Relaxed crystal structures

Gd2Ti2O7 (Fd-3m), relaxed in r2SCAN+U:
{"group": "Fd-3m", "origin": 2, "cell": {"a": 10.186}, "sites": [["Gd", "16d", 0.5, 0.5, 0.5], ["Ti", "16c", 0, 0, 0], ["O", "48f", 0.3279, 0.125, 0.125], ["O", "8b", 0.375, 0.375, 0.375]]}

GdTiTaO6 (Pna21), relaxed in r2SCAN+U:
{"group": "Pna2_1", "cell": {"a": 11.003, "b": 5.255, "c": 7.426}, "sites": [["Gd", "4a", 0.4558, 0.0439, 0.25], ["Ti", "4a", 0.3594, 0.5376, 0.507], ["Ta", "4a", 0.3548, 0.5409, 0.993], ["O", "4a", 0.2924, 0.8763, 0.4352], ["O", "4a", 0.2881, 0.8798, 0.0626], ["O", "4a", 0.5272, 0.7369, 0.4584], ["O", "4a", 0.5247, 0.7348, 0.0395], ["O", "4a", 0.6188, 0.3307, 0.2472], ["O", "4a", 0.3561, 0.4429, 0.2503]]}

La2Ti2O7 (P21), relaxed in r2SCAN+U:
{"group": "P2_1", "cell": {"a": 7.792, "b": 5.558, "c": 13.101, "beta": 98.57}, "sites": [["La", "2a", 0.2792, 0.25, 0.1149], ["La", "2a", 0.7735, 0.2558, 0.0976], ["La", "2a", 0.3508, 0.7947, 0.3891], ["La", "2a", 0.8528, 0.8418, 0.4192], ["Ti", "2a", 0.0314, 0.7613, 0.1185], ["Ti", "2a", 0.5274, 0.7602, 0.1203], ["Ti", "2a", 0.0774, 0.2878, 0.3218], ["Ti", "2a", 0.5831, 0.2924, 0.3253], ["O", "2a", 0.7765, 0.798, 0.1068], ["O", "2a", 0.2732, 0.6868, 0.0929], ["O", "2a", 0.0332, 0.0182, 0.0169], ["O", "2a", 0.476, 0.0191, 0.0192], ["O", "2a", 0.1034, 0.9634, 0.2254], ["O", "2a", 0.5094, 0.9566, 0.2288], ["O", "2a", 0.0289, 0.4524, 0.1862], ["O", "2a", 0.5625, 0.447, 0.1844], ["O", "2a", 0.086, 0.5491, 0.4079], ["O", "2a", 0.6174, 0.5652, 0.3964], ["O", "2a", 0.1227, 0.0682, 0.4296], ["O", "2a", 0.5956, 0.0791, 0.4386], ["O", "2a", 0.3272, 0.3281, 0.3078], ["O", "2a", 0.8259, 0.2101, 0.3045]]}

La2Ti2O7 (P21), relaxed in r2SCAN:
{"group": "P2_1", "cell": {"a": 7.784, "b": 5.564, "c": 13.078, "beta": 98.57}, "sites": [["La", "2a", 0.2792, 0.25, 0.1148], ["La", "2a", 0.7733, 0.2558, 0.0974], ["La", "2a", 0.3505, 0.8038, 0.3894], ["La", "2a", 0.8526, 0.8465, 0.4181], ["Ti", "2a", 0.0319, 0.7619, 0.1194], ["Ti", "2a", 0.5274, 0.7606, 0.121], ["Ti", "2a", 0.0775, 0.2931, 0.3225], ["Ti", "2a", 0.5832, 0.2973, 0.326], ["O", "2a", 0.7767, 0.7955, 0.1076], ["O", "2a", 0.2733, 0.6851, 0.0932], ["O", "2a", 0.0334, 0.0154, 0.0178], ["O", "2a", 0.476, 0.0161, 0.0197], ["O", "2a", 0.1033, 0.9602, 0.2266], ["O", "2a", 0.5104, 0.9544, 0.2296], ["O", "2a", 0.0297, 0.4504, 0.1859], ["O", "2a", 0.5619, 0.4462, 0.1846], ["O", "2a", 0.0864, 0.5536, 0.4075], ["O", "2a", 0.6166, 0.5683, 0.3972], ["O", "2a", 0.1216, 0.0731, 0.4304], ["O", "2a", 0.5968, 0.0831, 0.439], ["O", "2a", 0.3273, 0.3243, 0.3083], ["O", "2a", 0.8259, 0.2146, 0.3048]]}

LaGdTi2O7 (P21), relaxed in r2SCAN+U:
{"group": "P2_1", "cell": {"a": 7.652, "b": 5.478, "c": 13.132, "beta": 98.55}, "sites": [["La", "2a", 0.2809, 0.25, 0.1169], ["Gd", "2a", 0.77, 0.2598, 0.0861], ["La", "2a", 0.3521, 0.7896, 0.3845], ["Gd", "2a", 0.858, 0.8544, 0.4325], ["Ti", "2a", 0.0288, 0.7634, 0.1197], ["Ti", "2a", 0.532, 0.762, 0.1218], ["Ti", "2a", 0.0687, 0.2841, 0.3196], ["Ti", "2a", 0.5912, 0.2925, 0.3246], ["O", "2a", 0.7768, 0.8311, 0.1056], ["O", "2a", 0.2732, 0.6835, 0.0921], ["O", "2a", 0.0398, 0.0201, 0.0163], ["O", "2a", 0.4695, 0.0201, 0.0178], ["O", "2a", 0.1131, 0.9611, 0.2268], ["O", "2a", 0.5015, 0.9573, 0.2286], ["O", "2a", 0.0124, 0.4476, 0.1828], ["O", "2a", 0.5782, 0.443, 0.181], ["O", "2a", 0.0708, 0.553, 0.4051], ["O", "2a", 0.6359, 0.577, 0.3881], ["O", "2a", 0.1235, 0.071, 0.4304], ["O", "2a", 0.6, 0.082, 0.4411], ["O", "2a", 0.3292, 0.347, 0.3078], ["O", "2a", 0.8265, 0.1789, 0.305]]}

Nd2Ti2O7 (P21), relaxed in r2SCAN+U:
{"group": "P2_1", "cell": {"a": 7.68, "b": 5.487, "c": 13.118, "beta": 98.49}, "sites": [["Nd", "2a", 0.2815, 0.25, 0.1211], ["Nd", "2a", 0.7708, 0.2617, 0.0897], ["Nd", "2a", 0.3512, 0.7871, 0.3831], ["Nd", "2a", 0.855, 0.856, 0.4286], ["Ti", "2a", 0.0312, 0.7648, 0.1191], ["Ti", "2a", 0.5281, 0.7634, 0.1217], ["Ti", "2a", 0.0735, 0.288, 0.32], ["Ti", "2a", 0.586, 0.296, 0.3253], ["O", "2a", 0.777, 0.8185, 0.1086], ["O", "2a", 0.2728, 0.6757, 0.0919], ["O", "2a", 0.0431, 0.0258, 0.019], ["O", "2a", 0.4672, 0.0248, 0.0209], ["O", "2a", 0.1162, 0.9623, 0.2271], ["O", "2a", 0.4969, 0.9578, 0.2301], ["O", "2a", 0.0219, 0.4491, 0.1831], ["O", "2a", 0.5676, 0.4446, 0.1813], ["O", "2a", 0.0783, 0.556, 0.4059], ["O", "2a", 0.6267, 0.5799, 0.3879], ["O", "2a", 0.1303, 0.0716, 0.4285], ["O", "2a", 0.5905, 0.0885, 0.4413], ["O", "2a", 0.3269, 0.3558, 0.3058], ["O", "2a", 0.8259, 0.1957, 0.3047]]}

GdBiTi2O7 (P21), relaxed in r2SCAN+U:
{"group": "P2_1", "cell": {"a": 7.637, "b": 5.417, "c": 13.166, "beta": 98.42}, "sites": [["Bi", "2a", 0.285, 0.27, 0.1269], ["Gd", "2a", 0.7704, 0.2871, 0.0816], ["Bi", "2a", 0.3577, 0.7618, 0.3944], ["Gd", "2a", 0.862, 0.8561, 0.4339], ["Ti", "2a", 0.0268, 0.7844, 0.1191], ["Ti", "2a", 0.5319, 0.7865, 0.1221], ["Ti", "2a", 0.0704, 0.2843, 0.3191], ["Ti", "2a", 0.5925, 0.2972, 0.3231], ["O", "2a", 0.7766, 0.8582, 0.1108], ["O", "2a", 0.2734, 0.6927, 0.0924], ["O", "2a", 0.0471, 0.0526, 0.0177], ["O", "2a", 0.4623, 0.0527, 0.0208], ["O", "2a", 0.1109, 0.9889, 0.2253], ["O", "2a", 0.5011, 0.9838, 0.2299], ["O", "2a", 0.0093, 0.4696, 0.1843], ["O", "2a", 0.5776, 0.4606, 0.181], ["O", "2a", 0.0743, 0.5598, 0.4075], ["O", "2a", 0.6322, 0.591, 0.3861], ["O", "2a", 0.1263, 0.076, 0.4305], ["O", "2a", 0.5981, 0.0961, 0.4473], ["O", "2a", 0.3288, 0.3744, 0.309], ["O", "2a", 0.8259, 0.1905, 0.3106]]}

Gd3BiTi4O14 (P21), relaxed in r2SCAN+U:
{"group": "P2_1", "cell": {"a": 7.606, "b": 5.399, "c": 13.132, "beta": 98.43}, "sites": [["Gd", "2a", 0.2823, 0.272, 0.1261], ["Gd", "2a", 0.77, 0.2913, 0.083], ["Bi", "2a", 0.3593, 0.7671, 0.3944], ["Gd", "2a", 0.8618, 0.8603, 0.4338], ["Ti", "2a", 0.0285, 0.7877, 0.1183], ["Ti", "2a", 0.5296, 0.7894, 0.121], ["Ti", "2a", 0.072, 0.2878, 0.3185], ["Ti", "2a", 0.5907, 0.3001, 0.3211], ["O", "2a", 0.7764, 0.86, 0.1088], ["O", "2a", 0.2725, 0.6877, 0.0905], ["O", "2a", 0.0529, 0.0606, 0.0197], ["O", "2a", 0.4574, 0.0575, 0.0221], ["O", "2a", 0.1146, 0.9935, 0.2236], ["O", "2a", 0.4973, 0.9878, 0.2282], ["O", "2a", 0.014, 0.4693, 0.1822], ["O", "2a", 0.5739, 0.462, 0.1797], ["O", "2a", 0.0737, 0.5633, 0.407], ["O", "2a", 0.6329, 0.594, 0.385], ["O", "2a", 0.1275, 0.079, 0.4303], ["O", "2a", 0.5966, 0.0985, 0.4467], ["O", "2a", 0.3282, 0.3764, 0.3069], ["O", "2a", 0.8256, 0.1923, 0.3082]]}

Gd2Bi2Ti3O12 (Pc), relaxed in r2SCAN+U:
{"group": "Pc", "cell": {"a": 16.757, "b": 5.361, "c": 5.373, "beta": 98.95}, "sites": [["Gd", "2a", 0.131, 0.7393, 0.0855], ["Gd", "2a", 0.869, 0.7398, 0.938], ["Bi", "2a", 0.4247, 0.7675, 0.2003], ["Bi", "2a", 0.5811, 0.7273, 0.7621], ["Ti", "2a", -0.0069, 0.758, 0.5329], ["Ti", "2a", 0.7452, 0.7553, 0.4127], ["Ti", "2a", 0.2507, 0.7537, 0.6515], ["O", "2a", 0.0116, 0.0694, 0.3795], ["O", "2a", 0.9674, 0.5468, 0.2468], ["O", "2a", 0.4986, 0.9919, 0.4979], ["O", "2a", 0.4996, 0.5073, -0.001], ["O", "2a", 0.8788, 0.8384, 0.515], ["O", "2a", 0.1043, 0.6783, 0.5887], ["O", "2a", 0.6389, 0.68, 0.3691], ["O", "2a", 0.3548, 0.8016, 0.7053], ["O", "2a", 0.2102, 0.9933, 0.3776], ["O", "2a", 0.7834, 0.533, 0.1673], ["O", "2a", 0.7475, 0.0491, 0.2244], ["O", "2a", 0.2316, 0.4902, 0.4038]]}

Gd3Ti4SbO14 (P21), relaxed in r2SCAN+U:
{"group": "P2_1", "cell": {"a": 7.65, "b": 5.412, "c": 13.042, "beta": 98.44}, "sites": [["Gd", "2a", 0.2825, 0.272, 0.1248], ["Gd", "2a", 0.7695, 0.2916, 0.0872], ["Sb", "2a", 0.354, 0.7038, 0.3966], ["Gd", "2a", 0.8608, 0.8338, 0.4333], ["Ti", "2a", 0.0266, 0.7823, 0.1156], ["Ti", "2a", 0.5289, 0.7868, 0.1195], ["Ti", "2a", 0.0682, 0.2633, 0.3181], ["Ti", "2a", 0.5909, 0.279, 0.3237], ["O", "2a", 0.7757, 0.8607, 0.1075], ["O", "2a", 0.2719, 0.6893, 0.0892], ["O", "2a", 0.0538, 0.0638, 0.017], ["O", "2a", 0.4555, 0.0596, 0.0195], ["O", "2a", 0.1111, 1.0012, 0.2195], ["O", "2a", 0.4995, 0.9964, 0.2249], ["O", "2a", 0.0151, 0.4748, 0.1843], ["O", "2a", 0.5719, 0.4669, 0.1828], ["O", "2a", 0.0813, 0.5487, 0.4069], ["O", "2a", 0.6197, 0.5791, 0.3895], ["O", "2a", 0.1123, 0.0654, 0.4314], ["O", "2a", 0.6116, 0.0871, 0.4525], ["O", "2a", 0.3291, 0.3655, 0.3145], ["O", "2a", 0.8217, 0.186, 0.3041]]}
